Relaxed surfaces of AgHg2GaS4 (Pmn21)

Miller indices refer to the conventional cell with roughly a = 8.2 Å, b = 6.9 Å, c = 6.6 Å. A slab's termination, or an adsorbate's site, needn't be the most stable one. Unless it was free, the lattice is the bulk crystal's, which may come from another functional.

A (230) slab (12 Ag, 12 Ga, 24 Hg and 48 S atoms), relaxed in r2SCAN+rVV10 with the first 50 atoms held:
96
Lattice="6.6516 0 0 0 28.0086 0 0 0 28.3306" pbc="T T F"
S 4.067 11.229 11.139
Ga 0.022 18.147 11.235
S 4.398 18.137 11.219
S 0.741 20.308 11.176
Hg 6.598 25.183 11.226
Ag 3.36 27.469 11.211
Hg 6.598 11.119 11.26
S 4.067 25.023 11.258
S 0.828 27.567 11.383
S 4.154 14.446 12.937
Hg 3.272 2.885 13.06
Ag 0.034 14.544 13.109
Hg 3.272 16.83 13.094
S 0.741 16.99 13.062
S 4.067 21.705 13.144
S 1.072 23.876 13.101
Ga 3.348 23.866 13.085
Ga 0.022 0.614 13.24
S 4.398 0.605 13.224
S 0.741 2.775 13.181
Hg 6.598 7.651 13.232
Ag 3.36 9.936 13.216
S 4.067 7.49 13.264
Hg 6.598 21.595 13.265
S 0.828 10.034 13.388
S 4.154 24.922 14.942
S 4.067 4.172 15.15
S 1.072 6.343 15.107
Ga 3.348 6.334 15.091
Hg 3.272 13.361 15.065
Ag 0.034 25.02 15.115
Hg 3.272 27.306 15.099
S 0.741 27.466 15.067
Ga 0.022 11.09 15.245
S 4.398 11.081 15.229
S 0.741 13.251 15.186
Hg 6.598 18.127 15.237
Ag 3.36 20.412 15.221
Hg 6.598 4.063 15.271
S 4.067 17.966 15.269
S 0.828 20.51 15.393
S 4.154 7.389 16.948
Ag 0.034 7.487 17.12
Hg 3.272 9.773 17.104
S 0.741 9.933 17.072
S 1.072 16.819 17.112
Ga 3.348 16.81 17.096
Hg 3.272 23.837 17.07
S 4.067 14.648 17.155
S 0.741 23.727 17.192
S 4.07 3.636 7.12
S 0.807 6.776 7.335
Hg 6.02 4.902 7.458
Ag 2.959 5.724 7.798
S 1.134 2.959 8.873
S 4.077 0.53 9.068
Ga 3.381 2.664 9.096
S 4.361 7.566 9.107
S 0.645 9.892 9.106
S 3.998 14.25 9.121
Ga 0.025 7.718 9.254
S 0.786 17.214 9.33
Hg 6.363 1.122 9.58
Hg 3.005 9.555 9.608
Hg 6.137 15.21 9.576
Ag 3.054 16.423 9.834
S 4.193 3.889 10.905
Ag 0.112 3.995 10.962
S 1.002 13.432 11.027
Hg 3.295 6.249 11.127
S 0.734 6.507 11.062
Ga 3.263 13.376 11.079
Hg 3.063 20.119 11.602
Hg 6.389 14.838 16.728
Hg 6.621 0.699 17.203
S 4.06 0.441 17.269
S 4.328 21.524 17.304
Ga 6.589 21.581 17.252
Ag 3.438 2.952 17.369
S 0.867 3.059 17.426
Ag 6.38 18.533 18.496
Hg 6.331 25.401 18.723
Hg 3.038 5.826 18.75
Hg 2.811 19.746 18.755
S 4.112 17.742 19.001
Ga 3.351 27.239 19.077
Ga 0.055 4.283 19.235
S 0.672 20.706 19.21
S 3.971 25.064 19.224
S 1.035 27.39 19.224
S 0.751 6.418 19.262
S 4.46 3.989 19.457
Ag 6.285 1.223 20.533
Hg 2.694 2.045 20.873
S 4.133 0.172 20.996
S 0.744 3.312 21.21
